Relaxed surfaces of HgIn4Te2Se (P2/m)

Miller indices refer to the conventional cell with roughly a = 7.3 Å, b = 4.4 Å, c = 7.7 Å, beta = 109.5°. A slab's termination, or an adsorbate's site, needn't be the most stable one. Unless it was free, the lattice is the bulk crystal's, which may come from another functional.

A (12-1) slab (6 Hg, 24 In, 6 Se and 12 Te atoms), relaxed in r2SCAN+rVV10 with the first 16 atoms held:
48
Lattice="8.5579 0 0 0.6823 12.7861 0 0 0 25.5293" pbc="T T F"
In 4.345 4.366 11.213
Te 2.651 10.67 11.244
Se 6.93 10.67 11.244
In 0.275 4.188 11.276
In 6.662 7.946 12.215
Te 4.279 1.441 12.255
Hg 8.558 1.441 12.255
In 2.579 7.721 12.295
In 8.965 11.479 13.234
Se 2.31 4.997 13.266
Te 6.589 4.997 13.266
In 4.895 11.301 13.298
In 2.041 2.274 14.236
In 6.516 2.048 14.317
Hg 4.62 8.554 14.276
Te 8.899 8.554 14.276
In 4.123 3.144 7.04
In 0.316 2.999 7.137
Te 1.478 10.16 7.19
In 7.728 6.25 7.443
Hg 0.145 0.243 8.039
Se 5.885 8.636 7.954
Te 4.303 0.151 8.126
In 2.565 6.414 8.102
In 3.936 10.342 8.712
Te 6.516 3.819 8.951
In 8.089 9.605 9.134
Se 2.252 3.667 9.211
In 6.482 0.689 10.16
In 2.156 0.893 10.162
Hg 4.633 7.138 10.167
Te 0.389 7.079 10.288
Se 6.949 12.117 15.241
In 8.764 5.57 15.422
In 4.449 5.902 15.425
Te 2.861 12.18 15.416
Te 4.3 3.002 16.233
Hg 8.551 2.738 16.34
In 6.794 9.299 16.31
In 2.393 9.176 16.456
Se 2.275 6.366 17.089
In 8.965 12.712 17.131
In 4.457 0.059 17.413
Te 6.651 6.398 17.39
In 1.999 3.835 18.249
Hg 4.609 9.92 18.274
Te 8.821 10.088 18.305
In 6.519 3.538 18.416
